Relaxed structures: P43212 ZnP2(001) on Aea2 Si2CN4(100)

4 cells of ZnP2(001) on 3 of Si2CN4(100), with [010] along [01-3]; the film is strained by +1.8% and −2.2% in the plane and +0.2% along its normal. The learned potential PET-MAD placed the film on the substrate, for up to three pairs of terminations. DFT then relaxed up to 6 Å on each side of the interface, with the rest of the substrate held and the rest of the film rigid, and the same atoms of each slab alone.

The interface (21 C, 84 N, 64 P, 42 Si and 32 Zn atoms), relaxed in r2SCAN+rVV10:
243
Lattice="7.2527 6.9684 0 -7.2527 6.9684 0 0 0 50.4" pbc="T T F"
N -0.733 2.68 7.338
N -3.151 9.649 7.338
N 1.685 9.649 7.338
Si -2.223 2.332 7.832
N -4.987 5.424 7.824
N -0.152 5.425 7.824
N 4.683 5.424 7.824
C -5.122 6.603 7.794
C -0.287 6.603 7.794
C 4.548 6.603 7.794
N -5.366 7.804 7.763
N -0.531 7.804 7.763
N 4.304 7.804 7.763
Si -4.64 9.3 7.832
Si 0.195 9.3 7.832
Si -0.022 3.79 8.354
Si -2.439 10.758 8.354
Si 2.396 10.758 8.354
N -3.172 3.497 8.63
N 1.663 3.497 8.63
N -0.755 10.465 8.63
N -0.738 3.741 9.969
N -3.155 10.709 9.969
N 1.68 10.709 9.969
Si -2.417 4.102 10.088
Si 2.419 4.102 10.088
Si 0.001 11.07 10.088
N -2.688 5.763 10.272
N 2.147 5.763 10.272
N -0.27 12.732 10.272
C -2.635 6.93 10.571
C 2.201 6.93 10.571
C 7.036 6.93 10.571
N -0.228 1.131 10.857
N -2.646 8.1 10.857
N 2.189 8.1 10.857
Si 0.004 2.788 11.197
Si -2.413 9.756 11.197
Si 2.422 9.756 11.197
N -3.163 3.189 11.356
N 1.672 3.189 11.356
N -0.746 10.158 11.356
N -0.737 3.167 12.707
N -3.154 10.136 12.707
N 1.681 10.136 12.707
Si -2.412 2.816 12.862
Si 2.423 2.816 12.862
Si 0.005 9.784 12.862
N -5.109 8.164 13.246
N -0.274 8.164 13.246
N 4.561 8.164 13.246
C -5.077 6.968 13.387
C -0.242 6.968 13.387
C 4.593 6.968 13.387
N -5.109 5.772 13.529
N -0.274 5.772 13.529
N 4.561 5.772 13.529
Si 0.005 4.153 13.913
Si -2.412 11.121 13.913
Si 2.423 11.121 13.913
N -3.154 3.801 14.068
N 1.681 3.801 14.068
N -0.737 10.769 14.068
N -0.737 3.801 15.431
N -3.154 10.769 15.431
N 1.681 10.769 15.431
Si -2.412 4.153 15.585
Si 2.423 4.153 15.585
Si 0.005 11.121 15.585
N -2.692 5.772 15.97
N 2.144 5.772 15.97
N -0.274 12.741 15.97
C -2.66 6.968 16.111
C 2.175 6.968 16.111
C 7.01 6.968 16.111
N -0.274 1.196 16.252
N -2.692 8.164 16.252
N 2.144 8.164 16.252
Si 0.005 2.816 16.637
Si -2.412 9.784 16.637
Si 2.423 9.784 16.637
N -3.154 3.167 16.791
N 1.681 3.167 16.791
N -0.737 10.136 16.791
N -0.737 3.167 18.154
N -3.154 10.136 18.154
N 1.681 10.136 18.154
Si -2.412 2.816 18.308
Si 2.423 2.816 18.308
Si 0.005 9.784 18.308
N -5.109 8.164 18.693
N -0.274 8.164 18.693
N 4.561 8.164 18.693
C -5.077 6.968 18.834
C -0.242 6.968 18.834
C 4.593 6.968 18.834
N -5.109 5.772 18.975
N -0.274 5.772 18.975
N 4.561 5.772 18.975
Si 0.005 4.153 19.36
Si -2.412 11.121 19.36
Si 2.423 11.121 19.36
N -3.154 3.801 19.514
N 1.681 3.801 19.514
N -0.737 10.769 19.514
N -0.746 3.781 20.862
N -3.135 10.732 20.88
N 1.688 10.743 20.894
Si 2.44 4.113 21.029
Si -2.428 4.073 21.054
Si 0.002 11.051 21.056
N -0.235 1.109 21.339
N -2.599 8.056 21.315
C -2.642 6.857 21.436
C 7.01 6.877 21.446
N 2.183 5.726 21.45
N -2.756 5.664 21.552
C 2.157 6.923 21.577
N -0.31 12.646 21.552
N 2.073 8.118 21.707
Si 0.006 2.678 21.939
Si -2.372 9.607 21.949
N 1.677 3.028 22.135
Si 2.404 9.733 22.106
N -3.153 3.03 22.217
N -0.718 9.994 22.215
N -0.671 2.874 23.497
N -3.194 9.713 23.476
Si 2.39 2.431 23.553
N 4.678 7.725 23.649
Si -2.343 2.482 23.658
N -5.171 7.707 23.705
N 1.67 10.116 23.666
Si -0.019 9.621 23.776
C 4.515 6.579 23.955
C 0.11 6.728 24.042
N -0.054 7.927 23.992
N 0.283 5.528 24.067
C -4.912 6.65 24.219
N 4.271 5.423 24.27
Si -2.55 10.795 24.641
Si 0.057 3.936 24.728
N -4.627 5.626 24.835
N 1.749 3.31 24.924
N -0.956 10.442 24.94
Si 2.685 10.811 24.908
N -3.02 3.212 25.025
P 2.755 3.442 26.258
Zn -1.501 3.562 26.379
Zn -3.932 6.756 26.709
P -1.616 6.926 26.689
P 5.753 6.993 26.662
Zn 3.449 7.083 26.798
Zn -0.584 10.488 26.838
P 1.73 10.554 26.955
P 2.414 5.176 27.661
P -4.8 8.704 27.674
P -1.28 1.784 27.922
P 2.34 8.753 27.95
P -1.45 5.215 27.982
P -1.227 8.612 28.05
P -1.317 12.313 28.055
P -4.889 5.256 28.197
P 0.598 1.538 28.965
P 4.051 4.766 29.083
Zn 0.512 5.704 29.16
P 0.58 8.118 29.154
P -3.13 4.731 29.324
Zn -3.107 9.336 29.258
Zn 4.188 9.342 29.36
Zn 0.498 13.079 29.379
Zn 0.432 2.427 31.156
Zn 4.003 5.866 31.167
Zn 0.422 9.36 31.154
P 0.427 4.775 31.334
Zn -3.223 5.935 31.261
P -3.223 8.275 31.339
P 0.415 11.769 31.331
P 4.04 8.22 31.369
P -1.444 1.758 32.523
P -5.07 5.242 32.523
P 2.182 5.242 32.523
P -1.444 8.726 32.523
P -1.376 5.283 32.554
P -5.002 8.767 32.554
P 2.25 8.767 32.554
P -1.376 12.251 32.554
P 2.72 3.512 33.771
P -0.906 6.996 33.771
P 6.346 6.996 33.771
P 2.72 10.481 33.771
Zn -2.123 3.517 33.931
Zn -5.749 7.001 33.931
Zn 1.503 7.001 33.931
Zn -2.123 10.485 33.931
Zn 1.507 3.38 35.77
Zn -2.119 6.865 35.77
Zn 5.134 6.865 35.77
Zn 1.507 10.349 35.77
P -0.898 3.376 35.93
P -4.525 6.861 35.93
P 2.728 6.861 35.93
P -0.898 10.345 35.93
P -1.363 5.106 37.142
P -4.989 8.59 37.142
P 2.264 8.59 37.142
P -1.363 12.075 37.142
P -1.445 1.65 37.18
P -5.072 5.135 37.18
P 2.181 5.135 37.18
P -1.445 8.619 37.18
P 0.424 5.615 38.355
P -3.202 9.099 38.355
P 4.051 9.099 38.355
P 0.424 12.583 38.355
Zn 0.42 1.006 38.513
Zn -3.207 4.49 38.513
Zn 4.046 4.49 38.513
Zn 0.42 7.974 38.513
Zn 0.498 4.485 40.387
Zn -3.129 7.969 40.387
Zn 4.124 7.969 40.387
Zn 0.498 11.453 40.387
P 0.485 2.14 40.535
P -3.141 5.625 40.535
P 4.111 5.625 40.535
P 0.485 9.109 40.535
P -1.289 1.685 41.717
P -4.915 5.169 41.717
P 2.337 5.169 41.717
P -1.289 8.653 41.717
P -1.375 5.033 41.757
P -5.001 8.518 41.757
P 2.252 8.518 41.757
P -1.375 12.002 41.757
Zn 3.322 3.33 42.72
Zn -0.304 6.814 42.72
Zn 6.949 6.814 42.72
Zn 3.322 10.298 42.72
P -1.634 3.369 43.123
P -5.261 6.854 43.123
P 1.992 6.854 43.123
P -1.634 10.338 43.123

The strained slab of P43212 ZnP2(001) alone (64 P and 32 Zn atoms), relaxed in r2SCAN+rVV10:
96
Lattice="7.2527 6.9684 0 -7.2527 6.9684 0 0 0 30.24" pbc="T T F"
P 2.048 3.497 6.822
P -1.579 6.981 6.822
P 5.674 6.981 6.821
P 2.047 10.465 6.82
Zn -0.251 3.538 7.241
Zn -3.877 7.022 7.241
Zn 3.375 7.023 7.24
Zn -0.251 10.507 7.24
P -1.23 1.689 8.236
P -4.856 5.173 8.236
P 2.397 5.174 8.236
P -1.311 5.329 8.196
P -1.229 8.658 8.236
P -4.937 8.813 8.196
P 2.315 8.814 8.196
P -1.311 12.298 8.195
P 0.544 1.268 9.42
P -3.082 4.752 9.42
P 4.171 4.752 9.42
P 0.544 8.236 9.42
Zn 0.557 5.874 9.572
Zn -3.07 9.358 9.572
Zn 4.183 9.359 9.572
Zn 0.557 12.843 9.572
Zn 0.444 2.392 11.458
Zn -3.182 5.876 11.457
Zn 4.071 5.876 11.457
Zn 0.444 9.36 11.457
P 0.452 4.751 11.612
P -3.174 8.235 11.612
P 4.079 8.235 11.612
P 0.452 11.72 11.612
P -1.405 1.74 12.789
P -5.031 5.224 12.789
P 2.221 5.224 12.789
P -1.337 5.265 12.821
P -4.963 8.749 12.821
P -1.405 8.708 12.789
P 2.29 8.749 12.821
P -1.337 12.233 12.821
P 2.759 3.494 14.038
P -0.867 6.978 14.038
P 6.386 6.978 14.038
P 2.759 10.462 14.038
Zn -2.084 3.498 14.198
Zn -5.71 6.982 14.198
Zn 1.543 6.982 14.198
Zn -2.084 10.467 14.198
Zn 1.546 3.362 16.037
Zn -2.08 6.846 16.037
Zn 5.173 6.846 16.037
Zn 1.547 10.33 16.037
P -0.859 3.358 16.197
P -4.486 6.842 16.197
P 2.767 6.842 16.197
P -0.859 10.326 16.197
P -1.406 1.632 17.447
P -5.033 5.116 17.447
P -1.323 5.088 17.409
P 2.22 5.116 17.447
P -4.95 8.572 17.409
P -1.406 8.601 17.447
P 2.303 8.572 17.409
P -1.323 12.056 17.409
P 0.463 5.596 18.621
P -3.163 9.081 18.621
P 4.09 9.081 18.621
P 0.464 12.565 18.621
Zn 0.459 0.987 18.78
Zn -3.167 4.471 18.78
Zn 4.085 4.471 18.78
Zn 0.459 7.956 18.78
Zn 0.537 4.466 20.654
Zn -3.09 7.951 20.654
Zn 4.163 7.951 20.654
Zn 0.537 11.435 20.654
P 0.524 2.122 20.801
P -3.102 5.606 20.801
P 4.151 5.606 20.801
P 0.524 9.09 20.801
P -1.25 1.667 21.983
P -1.335 5.015 22.023
P -4.876 5.151 21.983
P 2.377 5.151 21.983
P -4.962 8.499 22.023
P 2.291 8.499 22.023
P -1.25 8.635 21.983
P -1.335 11.983 22.023
Zn 3.362 3.311 22.987
Zn -0.265 6.796 22.987
Zn 6.988 6.796 22.987
Zn 3.362 10.28 22.987
P -1.595 3.351 23.39
P -5.221 6.835 23.39
P 2.031 6.835 23.39
P -1.595 10.32 23.39
